Relaxed structures from a DFT study of the Si vacancy on Ni/Si-terminated δ-Ni2Si(001)

They can include metastable forms and reference structures, such as a clean host or a free molecule. Learned potentials proposed many of the starting structures, and made any amorphous part.

A slab (Ni80Si47), relaxed in r2SCAN with the first 56 atoms held:
127
Lattice="7.3951 -9.8632 0 7.3951 9.8632 0 0 0 24" pbc="T T F"
Si 6.471 -5.966 6.5
Si 10.168 -5.966 6.5
Si 2.773 -1.035 6.5
Si 6.471 -1.035 6.5
Si 10.168 -1.035 6.5
Si 13.866 -1.035 6.5
Si 6.471 3.897 6.5
Si 10.168 3.897 6.5
Ni 6.471 -8.239 6.881
Ni 2.773 -3.308 6.881
Ni 6.471 -3.308 6.881
Ni 10.168 -3.308 6.881
Ni 2.773 1.624 6.881
Ni 6.471 1.624 6.881
Ni 10.168 1.624 6.881
Ni 6.471 6.555 6.881
Ni 8.319 -6.555 7.722
Ni 4.622 -1.624 7.722
Ni 8.319 -1.624 7.722
Ni 12.017 -1.624 7.722
Ni 4.622 3.308 7.722
Ni 8.319 3.308 7.722
Ni 12.017 3.308 7.722
Ni 8.319 8.239 7.722
Si 4.622 -3.897 8.103
Si 8.32 -3.897 8.103
Si 0.924 1.035 8.103
Si 4.622 1.035 8.103
Si 8.32 1.035 8.103
Si 12.017 1.035 8.103
Si 4.622 5.966 8.103
Si 8.32 5.966 8.103
Ni 6.471 -5.141 8.745
Ni 10.168 -5.141 8.745
Ni 2.773 -0.209 8.745
Ni 6.471 -0.209 8.745
Ni 10.168 -0.209 8.745
Ni 13.866 -0.209 8.745
Ni 6.471 4.722 8.745
Ni 10.168 4.722 8.745
Ni 6.471 -7.607 9.362
Ni 2.773 -2.675 9.362
Ni 6.471 -2.675 9.362
Ni 10.168 -2.675 9.362
Ni 2.773 2.256 9.362
Ni 6.471 2.256 9.362
Ni 10.168 2.256 9.362
Ni 6.471 7.188 9.362
Si 8.32 -6.363 10.004
Si 4.622 -1.431 10.004
Si 8.32 -1.431 10.004
Si 12.017 -1.431 10.004
Si 4.622 3.501 10.004
Si 8.32 3.501 10.004
Si 12.017 3.501 10.004
Si 8.319 8.432 10.004
Ni 4.616 -4.075 10.38
Ni 8.326 -4.075 10.37
Ni 0.919 0.849 10.38
Ni 12.017 0.849 10.381
Ni 4.625 0.87 10.376
Ni 8.326 0.858 10.374
Ni 4.627 5.795 10.361
Ni 8.309 5.791 10.408
Ni 10.179 -5.76 11.238
Ni 2.774 -0.811 11.165
Ni 6.478 -0.834 11.247
Ni 10.169 -0.831 11.225
Ni 10.155 4.093 11.245
Ni 6.464 -5.783 11.274
Ni 13.862 -0.894 11.323
Ni 6.473 4.107 11.261
Si 6.478 -8.473 11.622
Si 6.478 -3.505 11.609
Si 10.189 -3.476 11.618
Si 6.469 1.44 11.636
Si 2.764 1.454 11.631
Si 6.449 6.421 11.637
Si 2.753 -3.508 11.652
Si 10.184 1.426 11.656
Ni 8.34 -7.143 12.241
Ni 4.633 -2.236 12.206
Ni 8.328 -2.232 12.23
Ni 8.318 2.684 12.221
Ni 11.961 -2.188 12.308
Ni 4.622 2.695 12.251
Ni 11.983 2.72 12.252
Ni 8.337 7.614 12.285
Ni 4.533 -4.661 12.819
Ni 8.339 -4.649 12.789
Ni 1 0.244 12.83
Ni 4.589 0.237 12.808
Ni 8.338 0.226 12.797
Ni 12.074 0.25 12.842
Ni 4.665 5.166 12.766
Ni 8.248 5.158 12.923
Si 2.802 -1.162 13.331
Si 10.218 -5.802 13.58
Si 6.431 -5.619 13.645
Si 10.279 -0.958 13.557
Si 6.465 -0.902 13.606
Si 6.487 3.92 13.613
Si 10.06 3.952 13.59
Ni 6.465 -7.848 13.797
Ni 6.475 -3.175 13.907
Ni 10.264 -3.25 13.921
Ni 2.747 1.799 13.934
Ni 6.335 6.791 13.867
Ni 2.68 -3.316 13.999
Ni 6.376 1.55 13.974
Ni 10.223 1.6 13.975
Ni 13.989 -0.425 14.406
Ni 8.4 -1.587 14.638
Ni 8.282 3.017 14.64
Si 8.181 7.772 14.634
Ni 8.322 -6.323 14.663
Ni 4.553 -1.617 14.679
Ni 4.643 3.263 14.699
Ni 11.951 3.459 14.686
Si 8.173 -8.612 14.942
Si 12.206 1.097 14.941
Si 4.634 -3.991 15.025
Si 8.375 -3.944 14.998
Si 8.307 0.761 15.019
Si 4.717 5.624 14.992
Si 4.438 0.794 15.059
Ni 2.268 -0.362 15.277

A slab (Ni80Si47), relaxed in r2SCAN with the first 56 atoms held:
127
Lattice="7.3951 -9.8632 0 7.3951 9.8632 0 0 0 24" pbc="T T F"
Si 6.471 -5.966 6.5
Si 10.168 -5.966 6.5
Si 2.773 -1.035 6.5
Si 6.471 -1.035 6.5
Si 10.168 -1.035 6.5
Si 13.866 -1.035 6.5
Si 6.471 3.897 6.5
Si 10.168 3.897 6.5
Ni 6.471 -8.239 6.881
Ni 2.773 -3.308 6.881
Ni 6.471 -3.308 6.881
Ni 10.168 -3.308 6.881
Ni 2.773 1.624 6.881
Ni 6.471 1.624 6.881
Ni 10.168 1.624 6.881
Ni 6.471 6.555 6.881
Ni 8.319 -6.555 7.722
Ni 4.622 -1.624 7.722
Ni 8.319 -1.624 7.722
Ni 12.017 -1.624 7.722
Ni 4.622 3.308 7.722
Ni 8.319 3.308 7.722
Ni 12.017 3.308 7.722
Ni 8.319 8.239 7.722
Si 4.622 -3.897 8.103
Si 8.32 -3.897 8.103
Si 0.924 1.035 8.103
Si 4.622 1.035 8.103
Si 8.32 1.035 8.103
Si 12.017 1.035 8.103
Si 4.622 5.966 8.103
Si 8.32 5.966 8.103
Ni 6.471 -5.141 8.745
Ni 10.168 -5.141 8.745
Ni 2.773 -0.209 8.745
Ni 6.471 -0.209 8.745
Ni 10.168 -0.209 8.745
Ni 13.866 -0.209 8.745
Ni 6.471 4.722 8.745
Ni 10.168 4.722 8.745
Ni 6.471 -7.607 9.362
Ni 2.773 -2.675 9.362
Ni 6.471 -2.675 9.362
Ni 10.168 -2.675 9.362
Ni 2.773 2.256 9.362
Ni 6.471 2.256 9.362
Ni 10.168 2.256 9.362
Ni 6.471 7.188 9.362
Si 8.32 -6.363 10.004
Si 4.622 -1.431 10.004
Si 8.32 -1.431 10.004
Si 12.017 -1.431 10.004
Si 4.622 3.501 10.004
Si 8.32 3.501 10.004
Si 12.017 3.501 10.004
Si 8.319 8.432 10.004
Ni 4.628 -4.078 10.404
Ni 8.318 -4.073 10.419
Ni 0.918 0.871 10.388
Ni 4.62 0.859 10.371
Ni 8.316 0.856 10.368
Ni 12.032 0.863 10.374
Ni 4.608 5.789 10.377
Ni 8.324 5.786 10.365
Ni 10.154 -5.771 11.235
Ni 6.484 -5.741 11.234
Ni 2.768 -0.829 11.23
Ni 10.176 -0.834 11.227
Ni 13.861 -0.848 11.244
Ni 6.473 4.101 11.245
Ni 10.172 4.098 11.244
Ni 6.47 -0.854 11.285
Si 6.489 -8.417 11.648
Si 2.786 -3.502 11.628
Si 6.473 -3.443 11.644
Si 6.472 1.443 11.605
Si 10.168 1.449 11.599
Si 2.76 1.455 11.616
Si 6.466 6.372 11.604
Si 10.147 -3.5 11.66
Ni 12.008 -2.248 12.249
Ni 4.63 2.71 12.223
Ni 8.32 2.721 12.232
Ni 12.015 2.698 12.209
Ni 8.325 7.616 12.21
Ni 8.335 -7.127 12.339
Ni 4.571 -2.215 12.264
Ni 8.36 -2.201 12.287
Ni 0.932 0.218 12.816
Ni 12.018 0.221 12.792
Ni 4.58 0.273 12.787
Ni 8.359 0.309 12.802
Ni 4.566 5.175 12.809
Ni 8.35 5.171 12.794
Ni 4.738 -4.679 12.936
Ni 8.215 -4.661 13.023
Si 6.529 -6.229 13.46
Si 10.21 -0.918 13.542
Si 10.067 -5.901 13.567
Si 13.916 -0.958 13.582
Si 2.693 -0.916 13.569
Si 10.247 4.025 13.586
Si 6.455 4.08 13.596
Si 6.453 -0.652 13.672
Ni 6.539 -8.403 13.933
Ni 2.807 -3.256 13.93
Ni 6.447 -2.863 13.875
Ni 2.726 1.693 13.857
Ni 10.176 1.732 13.888
Ni 6.466 1.796 13.887
Ni 6.443 6.58 13.899
Ni 10.152 -3.195 13.973
Ni 4.553 3.388 14.645
Ni 8.311 8.032 14.637
Ni 12.046 -1.587 14.681
Ni 4.543 -1.396 14.695
Ni 8.36 -1.329 14.703
Ni 12.095 3.178 14.678
Ni 8.349 3.387 14.655
Si 12.01 0.877 15
Si 4.589 1.038 14.975
Si 8.31 1.023 15.018
Si 4.605 5.812 15.015
Si 8.319 5.752 15.012
Si 4.676 -3.72 15.055
Si 8.237 -3.561 15.064
Ni 6.5 -4.943 15.22

A slab (Ni80Si47), relaxed in r2SCAN with the first 56 atoms held:
127
Lattice="7.3951 -9.8632 0 7.3951 9.8632 0 0 0 24" pbc="T T F"
Si 6.471 -5.966 6.5
Si 10.168 -5.966 6.5
Si 2.773 -1.035 6.5
Si 6.471 -1.035 6.5
Si 10.168 -1.035 6.5
Si 13.866 -1.035 6.5
Si 6.471 3.897 6.5
Si 10.168 3.897 6.5
Ni 6.471 -8.239 6.881
Ni 2.773 -3.308 6.881
Ni 6.471 -3.308 6.881
Ni 10.168 -3.308 6.881
Ni 2.773 1.624 6.881
Ni 6.471 1.624 6.881
Ni 10.168 1.624 6.881
Ni 6.471 6.555 6.881
Ni 8.319 -6.555 7.722
Ni 4.622 -1.624 7.722
Ni 8.319 -1.624 7.722
Ni 12.017 -1.624 7.722
Ni 4.622 3.308 7.722
Ni 8.319 3.308 7.722
Ni 12.017 3.308 7.722
Ni 8.319 8.239 7.722
Si 4.622 -3.897 8.103
Si 8.32 -3.897 8.103
Si 0.924 1.035 8.103
Si 4.622 1.035 8.103
Si 8.32 1.035 8.103
Si 12.017 1.035 8.103
Si 4.622 5.966 8.103
Si 8.32 5.966 8.103
Ni 6.471 -5.141 8.745
Ni 10.168 -5.141 8.745
Ni 2.773 -0.209 8.745
Ni 6.471 -0.209 8.745
Ni 10.168 -0.209 8.745
Ni 13.866 -0.209 8.745
Ni 6.471 4.722 8.745
Ni 10.168 4.722 8.745
Ni 6.471 -7.607 9.362
Ni 2.773 -2.675 9.362
Ni 6.471 -2.675 9.362
Ni 10.168 -2.675 9.362
Ni 2.773 2.256 9.362
Ni 6.471 2.256 9.362
Ni 10.168 2.256 9.362
Ni 6.471 7.188 9.362
Si 8.32 -6.363 10.004
Si 4.622 -1.431 10.004
Si 8.32 -1.431 10.004
Si 12.017 -1.431 10.004
Si 4.622 3.501 10.004
Si 8.32 3.501 10.004
Si 12.017 3.501 10.004
Si 8.319 8.432 10.004
Ni 4.628 -4.056 10.368
Ni 8.33 -4.077 10.4
Ni 0.926 0.846 10.398
Ni 4.62 0.84 10.388
Ni 8.315 0.858 10.376
Ni 12.014 0.857 10.377
Ni 4.616 5.782 10.398
Ni 8.312 5.799 10.368
Ni 6.47 -5.716 11.164
Ni 6.478 4.111 11.235
Ni 10.172 4.116 11.225
Ni 10.155 -5.821 11.296
Ni 13.866 -0.856 11.252
Ni 2.773 -0.838 11.277
Ni 6.47 -0.832 11.255
Ni 10.172 -0.84 11.254
Si 6.473 -8.464 11.638
Si 2.784 -3.453 11.613
Si 6.496 -3.459 11.632
Si 6.467 1.433 11.64
Si 10.158 1.434 11.619
Si 2.767 1.464 11.626
Si 6.452 6.373 11.648
Si 10.159 -3.555 11.658
Ni 8.252 -7.185 12.244
Ni 4.635 -2.212 12.249
Ni 4.649 2.68 12.193
Ni 8.326 2.724 12.233
Ni 12.01 2.701 12.202
Ni 8.306 7.628 12.235
Ni 8.327 -2.202 12.266
Ni 12.02 -2.23 12.265
Ni 4.639 -4.672 12.785
Ni 8.264 0.314 12.825
Ni 12.081 0.267 12.819
Ni 8.395 5.197 12.78
Ni 8.311 -4.715 12.915
Ni 0.993 0.232 12.91
Ni 4.56 0.265 12.904
Ni 4.574 5.137 12.886
Si 6.406 -6.025 13.332
Si 6.546 4.136 13.543
Si 13.966 -0.939 13.604
Si 6.375 -0.843 13.618
Si 10.18 -0.748 13.595
Si 10.221 4.002 13.565
Si 2.784 -0.947 13.667
Ni 2.772 1.919 13.835
Ni 2.84 -3.357 13.941
Ni 6.518 -3.142 13.905
Ni 10.168 -2.975 13.865
Ni 10.177 1.728 13.919
Ni 6.38 1.886 13.927
Ni 6.542 -8.214 13.967
Ni 6.417 6.569 13.966
Si 4.492 3.179 14.423
Si 8.367 -6.888 14.563
Ni 8.362 7.995 14.643
Ni 10.087 -5.386 14.701
Ni 4.601 -1.818 14.671
Ni 12.066 -1.459 14.687
Ni 8.288 -1.362 14.683
Ni 12.083 3.315 14.693
Ni 8.35 3.39 14.671
Si 4.787 -4.135 15.044
Si 11.865 -3.816 15.014
Si 8.433 -3.632 15.035
Si 12.022 0.937 15.028
Si 8.252 1.036 15
Si 8.327 5.739 15.026
Ni 6.93 -5.245 15.312

A slab (Ni80Si47), relaxed in r2SCAN with the first 56 atoms held:
127
Lattice="7.3951 -9.8632 0 7.3951 9.8632 0 0 0 24" pbc="T T F"
Si 6.471 -5.966 6.5
Si 10.168 -5.966 6.5
Si 2.773 -1.035 6.5
Si 6.471 -1.035 6.5
Si 10.168 -1.035 6.5
Si 13.866 -1.035 6.5
Si 6.471 3.897 6.5
Si 10.168 3.897 6.5
Ni 6.471 -8.239 6.881
Ni 2.773 -3.308 6.881
Ni 6.471 -3.308 6.881
Ni 10.168 -3.308 6.881
Ni 2.773 1.624 6.881
Ni 6.471 1.624 6.881
Ni 10.168 1.624 6.881
Ni 6.471 6.555 6.881
Ni 8.319 -6.555 7.722
Ni 4.622 -1.624 7.722
Ni 8.319 -1.624 7.722
Ni 12.017 -1.624 7.722
Ni 4.622 3.308 7.722
Ni 8.319 3.308 7.722
Ni 12.017 3.308 7.722
Ni 8.319 8.239 7.722
Si 4.622 -3.897 8.103
Si 8.32 -3.897 8.103
Si 0.924 1.035 8.103
Si 4.622 1.035 8.103
Si 8.32 1.035 8.103
Si 12.017 1.035 8.103
Si 4.622 5.966 8.103
Si 8.32 5.966 8.103
Ni 6.471 -5.141 8.745
Ni 10.168 -5.141 8.745
Ni 2.773 -0.209 8.745
Ni 6.471 -0.209 8.745
Ni 10.168 -0.209 8.745
Ni 13.866 -0.209 8.745
Ni 6.471 4.722 8.745
Ni 10.168 4.722 8.745
Ni 6.471 -7.607 9.362
Ni 2.773 -2.675 9.362
Ni 6.471 -2.675 9.362
Ni 10.168 -2.675 9.362
Ni 2.773 2.256 9.362
Ni 6.471 2.256 9.362
Ni 10.168 2.256 9.362
Ni 6.471 7.188 9.362
Si 8.32 -6.363 10.004
Si 4.622 -1.431 10.004
Si 8.32 -1.431 10.004
Si 12.017 -1.431 10.004
Si 4.622 3.501 10.004
Si 8.32 3.501 10.004
Si 12.017 3.501 10.004
Si 8.319 8.432 10.004
Ni 4.616 -4.074 10.367
Ni 8.332 -4.078 10.362
Ni 0.929 0.868 10.435
Ni 4.618 0.868 10.434
Ni 8.303 0.861 10.385
Ni 12.034 0.861 10.385
Ni 4.61 5.785 10.362
Ni 8.325 5.789 10.367
Ni 6.471 -5.783 11.233
Ni 2.773 -0.796 11.173
Ni 10.168 -0.835 11.248
Ni 6.47 4.08 11.233
Ni 10.168 4.086 11.219
Ni 10.168 -5.786 11.284
Ni 6.462 -0.822 11.269
Ni 13.875 -0.822 11.269
Si 2.773 -3.528 11.639
Si 6.484 -3.496 11.591
Si 10.168 -3.479 11.614
Si 10.168 1.429 11.62
Si 6.458 6.367 11.591
Si 6.502 -8.417 11.676
Si 6.44 1.446 11.676
Si 2.773 1.495 11.686
Ni 4.648 -2.241 12.195
Ni 8.321 -2.204 12.234
Ni 12.016 -2.204 12.234
Ni 8.33 2.681 12.233
Ni 12.007 2.681 12.234
Ni 8.294 7.622 12.195
Ni 8.302 -7.14 12.323
Ni 4.639 2.723 12.323
Ni 4.661 -4.72 12.798
Ni 8.265 -4.616 12.788
Ni 8.273 0.246 12.816
Ni 12.064 0.246 12.816
Ni 8.28 5.143 12.798
Ni 4.676 5.247 12.788
Ni 1.187 0.235 13.056
Ni 4.361 0.235 13.055
Si 2.773 -1.468 13.272
Si 6.472 -5.931 13.548
Si 6.469 3.932 13.548
Si 10.168 3.899 13.511
Si 6.316 -0.815 13.646
Si 10.168 -0.837 13.597
Si 14.021 -0.815 13.646
Si 10.168 -5.594 13.652
Ni 6.595 -8.191 13.947
Ni 6.453 -3.123 13.874
Ni 10.168 -3.115 13.895
Ni 10.168 1.648 13.936
Ni 6.347 1.672 13.947
Ni 2.773 2.026 13.932
Ni 6.489 6.741 13.874
Ni 2.773 -3.6 14.04
Ni 8.262 -1.501 14.649
Ni 12.075 -1.501 14.65
Ni 8.322 -6.21 14.723
Ni 4.446 -1.784 14.697
Ni 8.3 3.322 14.68
Ni 12.036 3.322 14.68
Ni 4.62 3.653 14.723
Ni 8.495 8.078 14.697
Si 4.766 -4.145 15.03
Si 8.299 -3.882 14.98
Si 2.773 0.098 15.047
Si 8.237 0.952 14.993
Si 12.1 0.953 14.993
Si 8.175 5.717 15.03
Si 4.642 5.981 14.98

A slab (Ni80Si47), relaxed in r2SCAN with the first 56 atoms held:
127
Lattice="7.3951 -9.8632 0 7.3951 9.8632 0 0 0 24" pbc="T T F"
Si 6.471 -5.966 6.5
Si 10.168 -5.966 6.5
Si 2.773 -1.035 6.5
Si 6.471 -1.035 6.5
Si 10.168 -1.035 6.5
Si 13.866 -1.035 6.5
Si 6.471 3.897 6.5
Si 10.168 3.897 6.5
Ni 6.471 -8.239 6.881
Ni 2.773 -3.308 6.881
Ni 6.471 -3.308 6.881
Ni 10.168 -3.308 6.881
Ni 2.773 1.624 6.881
Ni 6.471 1.624 6.881
Ni 10.168 1.624 6.881
Ni 6.471 6.555 6.881
Ni 8.319 -6.555 7.722
Ni 4.622 -1.624 7.722
Ni 8.319 -1.624 7.722
Ni 12.017 -1.624 7.722
Ni 4.622 3.308 7.722
Ni 8.319 3.308 7.722
Ni 12.017 3.308 7.722
Ni 8.319 8.239 7.722
Si 4.622 -3.897 8.103
Si 8.32 -3.897 8.103
Si 0.924 1.035 8.103
Si 4.622 1.035 8.103
Si 8.32 1.035 8.103
Si 12.017 1.035 8.103
Si 4.622 5.966 8.103
Si 8.32 5.966 8.103
Ni 6.471 -5.141 8.745
Ni 10.168 -5.141 8.745
Ni 2.773 -0.209 8.745
Ni 6.471 -0.209 8.745
Ni 10.168 -0.209 8.745
Ni 13.866 -0.209 8.745
Ni 6.471 4.722 8.745
Ni 10.168 4.722 8.745
Ni 6.471 -7.607 9.362
Ni 2.773 -2.675 9.362
Ni 6.471 -2.675 9.362
Ni 10.168 -2.675 9.362
Ni 2.773 2.256 9.362
Ni 6.471 2.256 9.362
Ni 10.168 2.256 9.362
Ni 6.471 7.188 9.362
Si 8.32 -6.363 10.004
Si 4.622 -1.431 10.004
Si 8.32 -1.431 10.004
Si 12.017 -1.431 10.004
Si 4.622 3.501 10.004
Si 8.32 3.501 10.004
Si 12.017 3.501 10.004
Si 8.319 8.432 10.004
Ni 4.625 -4.073 10.381
Ni 8.322 -4.078 10.367
Ni 0.924 0.854 10.373
Ni 4.622 0.854 10.373
Ni 8.321 0.859 10.378
Ni 12.015 0.859 10.378
Ni 4.619 5.785 10.367
Ni 8.316 5.79 10.381
Ni 6.467 -5.768 11.247
Ni 6.472 -0.842 11.244
Ni 10.168 -0.826 11.246
Ni 13.864 -0.843 11.244
Ni 6.474 4.095 11.247
Ni 10.168 -5.829 11.275
Ni 2.773 -0.813 11.255
Ni 10.168 4.094 11.251
Si 6.469 -8.421 11.618
Si 10.168 -3.56 11.634
Si 2.773 -3.485 11.619
Si 6.484 -3.49 11.628
Si 6.473 1.442 11.618
Si 2.773 1.506 11.603
Si 10.168 1.454 11.62
Si 6.458 6.373 11.629
Ni 4.623 -2.234 12.248
Ni 8.333 -2.234 12.24
Ni 12.004 -2.234 12.24
Ni 8.319 7.629 12.249
Ni 8.281 -7.161 12.253
Ni 4.661 2.702 12.253
Ni 8.317 2.7 12.256
Ni 12.019 2.7 12.256
Ni 4.636 -4.682 12.835
Ni 8.344 -4.701 12.774
Ni 0.914 0.245 12.809
Ni 4.633 0.245 12.808
Ni 8.316 0.251 12.824
Ni 12.02 0.251 12.825
Ni 4.597 5.162 12.774
Ni 8.306 5.181 12.835
Si 6.505 -5.848 13.587
Si 2.773 -0.888 13.58
Si 6.469 -0.921 13.571
Si 10.168 -0.908 13.582
Si 13.867 -0.921 13.571
Si 6.436 4.015 13.587
Si 10.168 4.014 13.577
Ni 2.773 1.852 13.825
Ni 6.495 -8.136 13.922
Ni 2.773 -3.194 13.912
Ni 6.471 -3.204 13.926
Ni 10.168 -3.181 13.894
Ni 6.447 1.728 13.922
Ni 10.168 1.724 13.919
Ni 6.47 6.659 13.927
Ni 8.396 -6.426 14.617
Ni 4.547 3.437 14.618
Ni 8.314 -1.565 14.677
Ni 12.023 -1.565 14.677
Ni 4.613 -1.541 14.682
Ni 8.307 3.372 14.676
Ni 12.03 3.373 14.676
Ni 8.329 8.323 14.682
Si 8.356 -4.032 14.924
Si 4.585 5.831 14.924
Si 4.619 -3.987 15.013
Si 8.306 0.942 15.008
Si 12.03 0.943 15.008
Si 1.02 0.999 14.97
Si 4.526 0.998 14.97
Si 8.322 5.876 15.013

A slab (Ni80Si47), relaxed in r2SCAN with the first 56 atoms held:
127
Lattice="7.3951 -9.8632 0 7.3951 9.8632 0 0 0 24" pbc="T T F"
Si 6.471 -5.966 6.5
Si 10.168 -5.966 6.5
Si 2.773 -1.035 6.5
Si 6.471 -1.035 6.5
Si 10.168 -1.035 6.5
Si 13.866 -1.035 6.5
Si 6.471 3.897 6.5
Si 10.168 3.897 6.5
Ni 6.471 -8.239 6.881
Ni 2.773 -3.308 6.881
Ni 6.471 -3.308 6.881
Ni 10.168 -3.308 6.881
Ni 2.773 1.624 6.881
Ni 6.471 1.624 6.881
Ni 10.168 1.624 6.881
Ni 6.471 6.555 6.881
Ni 8.319 -6.555 7.722
Ni 4.622 -1.624 7.722
Ni 8.319 -1.624 7.722
Ni 12.017 -1.624 7.722
Ni 4.622 3.308 7.722
Ni 8.319 3.308 7.722
Ni 12.017 3.308 7.722
Ni 8.319 8.239 7.722
Si 4.622 -3.897 8.103
Si 8.32 -3.897 8.103
Si 0.924 1.035 8.103
Si 4.622 1.035 8.103
Si 8.32 1.035 8.103
Si 12.017 1.035 8.103
Si 4.622 5.966 8.103
Si 8.32 5.966 8.103
Ni 6.471 -5.141 8.745
Ni 10.168 -5.141 8.745
Ni 2.773 -0.209 8.745
Ni 6.471 -0.209 8.745
Ni 10.168 -0.209 8.745
Ni 13.866 -0.209 8.745
Ni 6.471 4.722 8.745
Ni 10.168 4.722 8.745
Ni 6.471 -7.607 9.362
Ni 2.773 -2.675 9.362
Ni 6.471 -2.675 9.362
Ni 10.168 -2.675 9.362
Ni 2.773 2.256 9.362
Ni 6.471 2.256 9.362
Ni 10.168 2.256 9.362
Ni 6.471 7.188 9.362
Si 8.32 -6.363 10.004
Si 4.622 -1.431 10.004
Si 8.32 -1.431 10.004
Si 12.017 -1.431 10.004
Si 4.622 3.501 10.004
Si 8.32 3.501 10.004
Si 12.017 3.501 10.004
Si 8.319 8.432 10.004
Ni 4.618 -4.076 10.384
Ni 8.324 -4.076 10.384
Ni 0.928 0.853 10.371
Ni 4.613 0.866 10.362
Ni 8.329 0.866 10.362
Ni 12.013 0.853 10.371
Ni 4.631 5.79 10.421
Ni 8.311 5.79 10.421
Ni 10.178 -5.767 11.246
Ni 2.782 -0.825 11.182
Ni 6.471 -0.843 11.238
Ni 10.16 -0.825 11.182
Ni 10.158 4.096 11.246
Ni 6.471 -5.779 11.271
Ni 13.866 -0.908 11.304
Ni 6.471 4.156 11.28
Si 6.471 -8.494 11.615
Si 6.471 -3.514 11.63
Si 6.471 1.451 11.595
Si 2.76 -3.503 11.657
Si 10.181 -3.503 11.657
Si 2.762 1.436 11.657
Si 10.18 1.436 11.657
Si 6.471 6.454 11.703
Ni 8.336 -7.151 12.239
Ni 4.626 -2.247 12.23
Ni 8.315 -2.247 12.23
Ni 4.622 2.7 12.211
Ni 8.32 2.7 12.211
Ni 12.001 2.712 12.239
Ni 11.975 -2.212 12.269
Ni 8.362 7.651 12.268
Ni 4.537 -4.676 12.837
Ni 8.404 -4.676 12.837
Ni 4.654 0.235 12.778
Ni 8.287 0.236 12.778
Ni 0.924 0.251 12.801
Ni 12.018 0.251 12.801
Ni 4.714 5.182 12.995
Ni 8.227 5.182 12.995
Si 2.853 -0.981 13.407
Si 10.088 -0.981 13.407
Si 10.255 -5.942 13.577
Si 6.471 -5.685 13.626
Si 6.471 -0.976 13.588
Si 6.471 3.816 13.598
Si 10.081 3.921 13.577
Ni 6.471 -7.941 13.807
Ni 6.471 -3.248 13.94
Ni 6.471 1.52 13.921
Ni 2.662 -3.217 13.985
Ni 10.28 -3.217 13.985
Ni 13.866 -0.923 14.037
Ni 2.725 1.581 13.985
Ni 10.216 1.581 13.985
Si 5.226 6.956 14.377
Si 7.716 6.956 14.377
Ni 4.638 3.012 14.643
Ni 8.304 3.012 14.643
Ni 8.357 -6.44 14.672
Ni 4.586 -1.617 14.692
Ni 8.355 -1.617 14.692
Ni 11.979 3.423 14.672
Si 8.124 -8.797 14.96
Si 4.567 -3.996 15.021
Si 8.374 -3.996 15.021
Ni 1.412 -1.065 14.994
Ni 11.529 -1.064 14.994
Si 4.608 0.74 15.038
Si 8.334 0.74 15.038
Si 12.213 1.066 14.96
